Relaxed surfaces of CaGe2O5 (Pbam)

Miller indices refer to the conventional cell with roughly a = 7.3 Å, b = 8.3 Å, c = 5.7 Å. A slab's termination, or an adsorbate's site, needn't be the most stable one. Unless it was free, the lattice is the bulk crystal's, which may come from another functional.

A (201) slab with OH added as an adsorbate (12 Ca, 24 Ge, 1 H and 61 O atoms, net moment 1 μB), relaxed in r2SCAN with the first 48 atoms held:
98
Lattice="8.2937 0 0 0 13.5828 0 0 0 24.4394" pbc="T T F"
O 6.485 5.659 6.082
O 5.955 12.45 6.082
Ca 5.743 3.665 6.819
Ca 6.698 10.457 6.819
O 4.45 1.541 6.875
O 7.978 3.02 6.94
O 7.99 8.333 6.875
O 4.463 9.811 6.94
Ge 5.312 0.055 7.099
Ge 7.128 6.847 7.099
O 1.015 0.085 7.258
O 3.132 6.877 7.258
Ge 8.225 1.41 7.625
Ge 4.215 8.202 7.625
O 6.698 0.714 8.09
O 5.742 7.505 8.09
O 1.821 4.344 8.175
O 2.326 11.136 8.175
O 7.889 5.822 8.445
O 4.552 12.613 8.445
O 4.297 4.385 8.492
O 8.144 11.176 8.492
Ca 2.971 2.255 8.591
Ca 1.176 9.047 8.591
Ge 0.108 3.977 8.717
Ge 2.903 5.714 8.659
Ge 4.039 10.768 8.717
Ge 1.243 12.505 8.659
O 0.562 2.183 9.122
O 3.585 8.974 9.122
O 6.626 3.659 9.23
O 5.815 10.45 9.23
O 2.453 0.031 9.53
O 1.694 6.823 9.53
O 4.603 1.499 10.003
Ge 5.379 4.838 9.969
O 4.095 6.212 10.004
O 7.838 8.29 10.003
Ge 7.062 11.63 9.969
O 0.052 13.003 10.004
Ge 0.005 6.454 10.217
Ge 4.142 13.246 10.217
Ca 6.879 1.376 10.339
Ca 5.561 8.167 10.339
O 0.585 4.631 10.521
O 3.562 11.422 10.521
O 6.571 5.989 10.746
O 5.869 12.781 10.746
O 2.426 2.562 11.197
O 1.716 9.345 11.191
O 4.724 3.926 11.411
O 7.703 10.718 11.415
Ca 2.732 7.184 11.606
Ca 1.392 0.364 11.679
Ge 4.15 2.091 11.722
Ge 8.276 8.893 11.707
O 3.7 0.26 11.942
O 8.258 2.333 11.939
O 0.458 7.058 11.938
O 4.186 9.13 11.929
Ge 1.233 3.714 11.964
Ge 2.9 10.515 11.963
O 5.845 1.733 12.399
O 6.591 8.511 12.403
O 1.649 11.687 12.64
O 2.485 4.903 12.71
O 4.696 6.377 12.828
O 7.76 13.194 13.069
Ge 4.262 4.567 13.203
Ge 8.179 11.367 13.233
Ge 7.07 2.812 13.292
Ca 7.105 6.273 13.312
Ge 5.366 9.626 13.271
Ca 5.396 13.119 13.345
O 0.155 4.183 13.43
O 3.731 2.736 13.488
O 0.393 9.506 13.471
O 3.954 10.945 13.461
O 5.971 4.208 13.74
O 6.44 10.981 13.714
O 1.668 0.871 13.905
O 2.569 7.895 13.913
Ge 4.09 7.132 14.339
Ge 0.16 0.36 14.717
O 7.316 1.742 14.698
O 5.163 8.467 14.689
Ge 3.007 1.683 14.828
Ge 1.111 8.497 14.779
O 0.32 12.026 14.913
O 3.821 5.536 15.022
Ca 2.597 11.943 15.044
O 3.987 0.274 15.069
Ca 1.599 4.856 15.103
O 0.287 7.02 15.081
O 2.304 2.855 15.841
O 1.662 9.801 15.817
O 0.731 0.409 16.416
H 0.954 1.329 16.636

A (201) slab with OH added as an adsorbate (12 Ca, 24 Ge, 1 H and 61 O atoms, net moment 1 μB), relaxed in r2SCAN with the first 48 atoms held:
98
Lattice="8.2937 0 0 0 13.5828 0 0 0 24.4394" pbc="T T F"
O 6.485 5.659 6.082
O 5.955 12.45 6.082
Ca 5.743 3.665 6.819
Ca 6.698 10.457 6.819
O 4.45 1.541 6.875
O 7.978 3.02 6.94
O 7.99 8.333 6.875
O 4.463 9.811 6.94
Ge 5.312 0.055 7.099
Ge 7.128 6.847 7.099
O 1.015 0.085 7.258
O 3.132 6.877 7.258
Ge 8.225 1.41 7.625
Ge 4.215 8.202 7.625
O 6.698 0.714 8.09
O 5.742 7.505 8.09
O 1.821 4.344 8.175
O 2.326 11.136 8.175
O 7.889 5.822 8.445
O 4.552 12.613 8.445
O 4.297 4.385 8.492
O 8.144 11.176 8.492
Ca 2.971 2.255 8.591
Ca 1.176 9.047 8.591
Ge 0.108 3.977 8.717
Ge 2.903 5.714 8.659
Ge 4.039 10.768 8.717
Ge 1.243 12.505 8.659
O 0.562 2.183 9.122
O 3.585 8.974 9.122
O 6.626 3.659 9.23
O 5.815 10.45 9.23
O 2.453 0.031 9.53
O 1.694 6.823 9.53
O 4.603 1.499 10.003
Ge 5.379 4.838 9.969
O 4.095 6.212 10.004
O 7.838 8.29 10.003
Ge 7.062 11.63 9.969
O 0.052 13.003 10.004
Ge 0.005 6.454 10.217
Ge 4.142 13.246 10.217
Ca 6.879 1.376 10.339
Ca 5.561 8.167 10.339
O 0.585 4.631 10.521
O 3.562 11.422 10.521
O 6.571 5.989 10.746
O 5.869 12.781 10.746
O 2.437 2.554 11.213
O 1.723 9.345 11.175
O 4.738 3.916 11.427
O 7.71 10.711 11.411
Ca 2.731 7.183 11.598
Ca 1.381 0.351 11.697
Ge 4.163 2.089 11.735
Ge 8.29 8.896 11.715
O 3.687 0.27 11.95
O 8.28 2.345 11.93
Ge 1.248 3.735 11.942
O 0.458 7.059 11.931
O 4.186 9.121 11.935
Ge 2.902 10.505 11.953
O 6.601 8.509 12.403
O 5.851 1.741 12.456
O 1.664 11.686 12.641
O 2.499 4.899 12.695
O 4.701 6.382 12.814
O 7.688 13.159 12.892
Ge 7.093 2.893 13.25
Ge 4.258 4.588 13.225
Ge 8.202 11.359 13.242
O 0.138 4.274 13.345
Ca 7.084 6.313 13.306
Ge 5.383 9.609 13.271
Ca 5.315 12.988 13.319
O 3.698 2.719 13.529
O 0.435 9.512 13.483
O 3.971 10.937 13.452
O 6.467 10.952 13.726
O 5.958 4.219 13.764
O 2.509 7.751 13.874
O 1.483 0.866 14.11
Ge 4.075 7.133 14.322
Ge 8.02 0.202 14.56
O 7.589 1.958 14.677
O 5.137 8.469 14.685
Ge 1.133 8.471 14.838
Ge 2.807 1.843 14.86
O 0.384 12.124 14.93
Ca 1.543 5.023 15.044
O 3.837 5.517 14.996
O 3.609 0.278 15.09
O 0.221 7.02 15.06
Ca 2.53 11.566 15.146
O 6.449 13.403 15.435
H 6.104 0.643 15.8
O 2.255 3.044 15.89
O 1.829 9.589 15.896

A (201) slab (12 Ca, 24 Ge and 60 O atoms), relaxed in r2SCAN with the first 48 atoms held:
96
Lattice="8.2937 0 0 0 13.5828 0 0 0 24.4394" pbc="T T F"
O 6.485 5.659 6.082
O 5.955 12.45 6.082
Ca 5.743 3.665 6.819
Ca 6.698 10.457 6.819
O 4.45 1.541 6.875
O 7.978 3.02 6.94
O 7.99 8.333 6.875
O 4.463 9.811 6.94
Ge 5.312 0.055 7.099
Ge 7.128 6.847 7.099
O 1.015 0.085 7.258
O 3.132 6.877 7.258
Ge 8.225 1.41 7.625
Ge 4.215 8.202 7.625
O 6.698 0.714 8.09
O 5.742 7.505 8.09
O 1.821 4.344 8.175
O 2.326 11.136 8.175
O 7.889 5.822 8.445
O 4.552 12.613 8.445
O 4.297 4.385 8.492
O 8.144 11.176 8.492
Ca 2.971 2.255 8.591
Ca 1.176 9.047 8.591
Ge 0.108 3.977 8.717
Ge 2.903 5.714 8.659
Ge 4.039 10.768 8.717
Ge 1.243 12.505 8.659
O 0.562 2.183 9.122
O 3.585 8.974 9.122
O 6.626 3.659 9.23
O 5.815 10.45 9.23
O 2.453 0.031 9.53
O 1.694 6.823 9.53
O 4.603 1.499 10.003
Ge 5.379 4.838 9.969
O 4.095 6.212 10.004
O 7.838 8.29 10.003
Ge 7.062 11.63 9.969
O 0.052 13.003 10.004
Ge 0.005 6.454 10.217
Ge 4.142 13.246 10.217
Ca 6.879 1.376 10.339
Ca 5.561 8.167 10.339
O 0.585 4.631 10.521
O 3.562 11.422 10.521
O 6.571 5.989 10.746
O 5.869 12.781 10.746
O 2.424 2.568 11.195
O 1.723 9.36 11.195
O 4.731 3.927 11.419
O 7.709 10.719 11.42
Ca 1.415 0.387 11.604
Ca 2.732 7.182 11.603
Ge 4.151 2.104 11.724
Ge 8.289 8.895 11.723
O 3.691 0.267 11.937
O 8.241 2.346 11.935
O 0.456 7.059 11.937
O 4.201 9.138 11.935
Ge 1.231 3.719 11.971
Ge 2.917 10.51 11.972
O 5.839 1.735 12.41
O 6.6 8.526 12.409
O 2.478 4.898 12.711
O 1.668 11.688 12.714
O 4.706 6.375 12.819
O 7.731 13.163 12.821
Ge 4.254 4.581 13.223
Ge 8.185 11.37 13.226
Ge 7.049 2.843 13.281
Ge 5.391 9.634 13.283
O 0.149 4.172 13.448
Ca 7.116 6.305 13.351
O 3.996 10.963 13.45
Ca 5.323 13.094 13.353
O 3.743 2.736 13.496
O 0.404 9.527 13.496
O 5.968 4.215 13.764
O 6.472 11.003 13.769
O 1.595 1.051 13.853
O 2.553 7.851 13.854
Ge 0.068 0.353 14.318
Ge 4.077 7.146 14.317
O 7.275 1.678 14.681
O 5.164 8.47 14.683
Ge 2.98 1.712 14.844
Ge 1.164 8.505 14.843
O 3.83 5.538 15.002
O 0.312 12.327 15.005
O 3.842 0.226 15.066
Ca 1.595 4.893 15.122
O 0.304 7.018 15.066
Ca 2.548 11.684 15.122
O 2.335 2.9 15.86
O 1.805 9.694 15.862

A (201) slab with OH added as an adsorbate (12 Ca, 24 Ge, 1 H and 61 O atoms, net moment 1 μB), relaxed in HSE06+D4 with the first 48 atoms held:
98
Lattice="8.2937 0 0 0 13.5828 0 0 0 24.4394" pbc="T T F"
O 6.485 5.659 6.082
O 5.955 12.45 6.082
Ca 5.743 3.665 6.819
Ca 6.698 10.457 6.819
O 4.45 1.541 6.875
O 7.978 3.02 6.94
O 7.99 8.333 6.875
O 4.463 9.811 6.94
Ge 5.312 0.055 7.099
Ge 7.128 6.847 7.099
O 1.015 0.085 7.258
O 3.132 6.877 7.258
Ge 8.225 1.41 7.625
Ge 4.215 8.202 7.625
O 6.698 0.714 8.09
O 5.742 7.505 8.09
O 1.821 4.344 8.175
O 2.326 11.136 8.175
O 7.889 5.822 8.445
O 4.552 12.613 8.445
O 4.297 4.385 8.492
O 8.144 11.176 8.492
Ca 2.971 2.255 8.591
Ca 1.176 9.047 8.591
Ge 0.108 3.977 8.717
Ge 2.903 5.714 8.659
Ge 4.039 10.768 8.717
Ge 1.243 12.505 8.659
O 0.562 2.183 9.122
O 3.585 8.974 9.122
O 6.626 3.659 9.23
O 5.815 10.45 9.23
O 2.453 0.031 9.53
O 1.694 6.823 9.53
O 4.603 1.499 10.003
Ge 5.379 4.838 9.969
O 4.095 6.212 10.004
O 7.838 8.29 10.003
Ge 7.062 11.63 9.969
O 0.052 13.003 10.004
Ge 0.005 6.454 10.217
Ge 4.142 13.246 10.217
Ca 6.879 1.376 10.339
Ca 5.561 8.167 10.339
O 0.585 4.631 10.521
O 3.562 11.422 10.521
O 6.571 5.989 10.746
O 5.869 12.781 10.746
O 2.425 2.558 11.186
O 1.716 9.337 11.203
O 4.708 3.926 11.388
O 7.715 10.718 11.407
Ca 2.729 7.182 11.581
Ca 1.383 0.363 11.658
Ge 4.144 2.086 11.702
Ge 8.27 8.911 11.695
O 3.701 0.262 11.928
O 8.257 2.335 11.91
Ge 1.233 3.701 11.943
O 0.458 7.07 11.928
O 4.189 9.126 11.918
Ge 2.902 10.509 11.949
O 5.837 1.749 12.363
O 6.597 8.522 12.392
O 1.654 11.672 12.618
O 2.486 4.888 12.685
O 4.695 6.363 12.796
O 7.759 13.211 12.982
Ge 4.259 4.554 13.166
Ca 7.092 6.212 13.228
Ge 5.369 9.633 13.249
Ge 8.178 11.432 13.23
Ge 7.074 2.791 13.262
Ca 5.442 13.146 13.288
O 0.158 4.16 13.401
O 3.951 10.927 13.442
O 3.729 2.736 13.455
O 0.401 9.496 13.484
O 5.971 4.191 13.687
O 6.445 10.985 13.682
O 1.683 0.839 13.875
O 2.573 7.86 13.897
Ge 4.109 7.111 14.303
O 7.32 1.708 14.642
Ge 0.156 0.31 14.666
Ge 1.061 8.362 14.662
O 5.143 8.465 14.657
Ge 3.004 1.681 14.782
O 0.355 12.035 14.897
Ca 2.606 12.057 14.92
O 4.014 0.297 15.015
O 3.826 5.522 14.976
O 0.24 6.915 15.007
Ca 1.598 4.814 15.053
O 2.308 2.85 15.795
O 1.649 9.554 15.894
O 0.741 0.438 16.36
H 0.948 1.362 16.558

A (201) slab with OH added as an adsorbate (12 Ca, 24 Ge, 1 H and 61 O atoms, net moment 1 μB), relaxed in HSE06+D4 with the first 48 atoms held:
98
Lattice="8.2937 0 0 0 13.5828 0 0 0 24.4394" pbc="T T F"
O 6.485 5.659 6.082
O 5.955 12.45 6.082
Ca 5.743 3.665 6.819
Ca 6.698 10.457 6.819
O 4.45 1.541 6.875
O 7.978 3.02 6.94
O 7.99 8.333 6.875
O 4.463 9.811 6.94
Ge 5.312 0.055 7.099
Ge 7.128 6.847 7.099
O 1.015 0.085 7.258
O 3.132 6.877 7.258
Ge 8.225 1.41 7.625
Ge 4.215 8.202 7.625
O 6.698 0.714 8.09
O 5.742 7.505 8.09
O 1.821 4.344 8.175
O 2.326 11.136 8.175
O 7.889 5.822 8.445
O 4.552 12.613 8.445
O 4.297 4.385 8.492
O 8.144 11.176 8.492
Ca 2.971 2.255 8.591
Ca 1.176 9.047 8.591
Ge 0.108 3.977 8.717
Ge 2.903 5.714 8.659
Ge 4.039 10.768 8.717
Ge 1.243 12.505 8.659
O 0.562 2.183 9.122
O 3.585 8.974 9.122
O 6.626 3.659 9.23
O 5.815 10.45 9.23
O 2.453 0.031 9.53
O 1.694 6.823 9.53
O 4.603 1.499 10.003
Ge 5.379 4.838 9.969
O 4.095 6.212 10.004
O 7.838 8.29 10.003
Ge 7.062 11.63 9.969
O 0.052 13.003 10.004
Ge 0.005 6.454 10.217
Ge 4.142 13.246 10.217
Ca 6.879 1.376 10.339
Ca 5.561 8.167 10.339
O 0.585 4.631 10.521
O 3.562 11.422 10.521
O 6.571 5.989 10.746
O 5.869 12.781 10.746
O 2.425 2.555 11.211
O 1.721 9.35 11.192
O 4.713 3.924 11.391
O 7.714 10.692 11.373
Ca 2.729 7.187 11.581
Ca 1.408 0.382 11.669
Ge 4.154 2.097 11.706
Ge 8.287 8.875 11.706
O 3.703 0.269 11.936
O 8.238 2.359 11.899
O 0.458 7.054 11.924
O 4.196 9.138 11.913
Ge 1.237 3.715 11.954
Ge 2.909 10.507 11.956
O 5.841 1.744 12.372
O 6.594 8.521 12.382
O 2.491 4.892 12.683
O 1.649 11.67 12.674
O 7.699 13.111 12.731
O 4.704 6.382 12.78
Ge 8.153 11.358 13.122
Ge 7.063 2.832 13.236
Ge 4.272 4.592 13.17
Ge 5.372 9.627 13.249
Ca 7.119 6.302 13.318
O 0.176 4.15 13.433
O 0.382 9.526 13.449
O 3.963 10.943 13.435
Ca 5.368 13.124 13.376
O 3.771 2.757 13.474
O 5.989 4.224 13.679
O 6.45 10.985 13.685
O 2.552 7.844 13.838
O 1.583 1.089 13.871
Ge 4.081 7.146 14.274
O 7.213 1.697 14.629
O 5.158 8.464 14.644
O 0.144 12.413 14.732
Ge 3.024 1.733 14.787
Ge 1.158 8.528 14.794
Ge 0.248 0.606 14.909
O 3.849 5.536 14.947
O 3.881 0.256 15.016
O 0.312 7.038 15.03
Ca 2.496 11.752 15.039
Ca 1.618 4.919 15.055
O 2.335 2.887 15.836
O 1.759 9.764 15.776
O 0.825 0.643 16.56
H 1.252 1.512 16.702

A (201) slab (12 Ca, 24 Ge and 60 O atoms), relaxed in HSE06+D4 with the first 48 atoms held:
96
Lattice="8.2937 0 0 0 13.5828 0 0 0 24.4394" pbc="T T F"
O 6.485 5.659 6.082
O 5.955 12.45 6.082
Ca 5.743 3.665 6.819
Ca 6.698 10.457 6.819
O 4.45 1.541 6.875
O 7.978 3.02 6.94
O 7.99 8.333 6.875
O 4.463 9.811 6.94
Ge 5.312 0.055 7.099
Ge 7.128 6.847 7.099
O 1.015 0.085 7.258
O 3.132 6.877 7.258
Ge 8.225 1.41 7.625
Ge 4.215 8.202 7.625
O 6.698 0.714 8.09
O 5.742 7.505 8.09
O 1.821 4.344 8.175
O 2.326 11.136 8.175
O 7.889 5.822 8.445
O 4.552 12.613 8.445
O 4.297 4.385 8.492
O 8.144 11.176 8.492
Ca 2.971 2.255 8.591
Ca 1.176 9.047 8.591
Ge 0.108 3.977 8.717
Ge 2.903 5.714 8.659
Ge 4.039 10.768 8.717
Ge 1.243 12.505 8.659
O 0.562 2.183 9.122
O 3.585 8.974 9.122
O 6.626 3.659 9.23
O 5.815 10.45 9.23
O 2.453 0.031 9.53
O 1.694 6.823 9.53
O 4.603 1.499 10.003
Ge 5.379 4.838 9.969
O 4.095 6.212 10.004
O 7.838 8.29 10.003
Ge 7.062 11.63 9.969
O 0.052 13.003 10.004
Ge 0.005 6.454 10.217
Ge 4.142 13.246 10.217
Ca 6.879 1.376 10.339
Ca 5.561 8.167 10.339
O 0.585 4.631 10.521
O 3.562 11.422 10.521
O 6.571 5.989 10.746
O 5.869 12.781 10.746
O 2.425 2.565 11.19
O 1.722 9.356 11.19
O 4.722 3.925 11.4
O 7.718 10.716 11.4
Ca 1.42 0.391 11.581
Ca 2.727 7.183 11.581
Ge 4.152 2.104 11.708
Ge 8.288 8.895 11.708
O 3.692 0.272 11.923
O 8.242 2.346 11.919
O 0.455 7.064 11.923
O 4.198 9.137 11.919
Ge 1.233 3.713 11.954
Ge 2.913 10.505 11.954
O 5.841 1.744 12.386
O 6.599 8.535 12.386
O 2.482 4.883 12.687
O 1.664 11.674 12.687
O 4.706 6.369 12.785
O 7.734 13.16 12.785
Ge 4.256 4.58 13.191
Ge 8.184 11.371 13.191
Ge 7.053 2.843 13.253
Ca 7.119 6.297 13.316
Ge 5.388 9.635 13.253
Ca 5.321 13.088 13.316
O 0.153 4.164 13.419
O 3.994 10.956 13.419
O 3.752 2.735 13.468
O 0.395 9.526 13.468
O 5.971 4.213 13.718
O 6.47 11.004 13.718
O 1.595 1.043 13.82
O 2.552 7.834 13.82
Ge 0.068 0.351 14.271
Ge 4.079 7.143 14.271
O 7.287 1.676 14.641
O 5.154 8.467 14.641
Ge 2.981 1.708 14.799
Ge 1.166 8.5 14.799
O 3.835 5.535 14.95
O 0.312 12.327 14.95
O 3.842 0.228 15.025
O 0.305 7.019 15.025
Ca 1.601 4.885 15.074
Ca 2.546 11.677 15.074
O 2.332 2.894 15.809
O 1.815 9.685 15.809
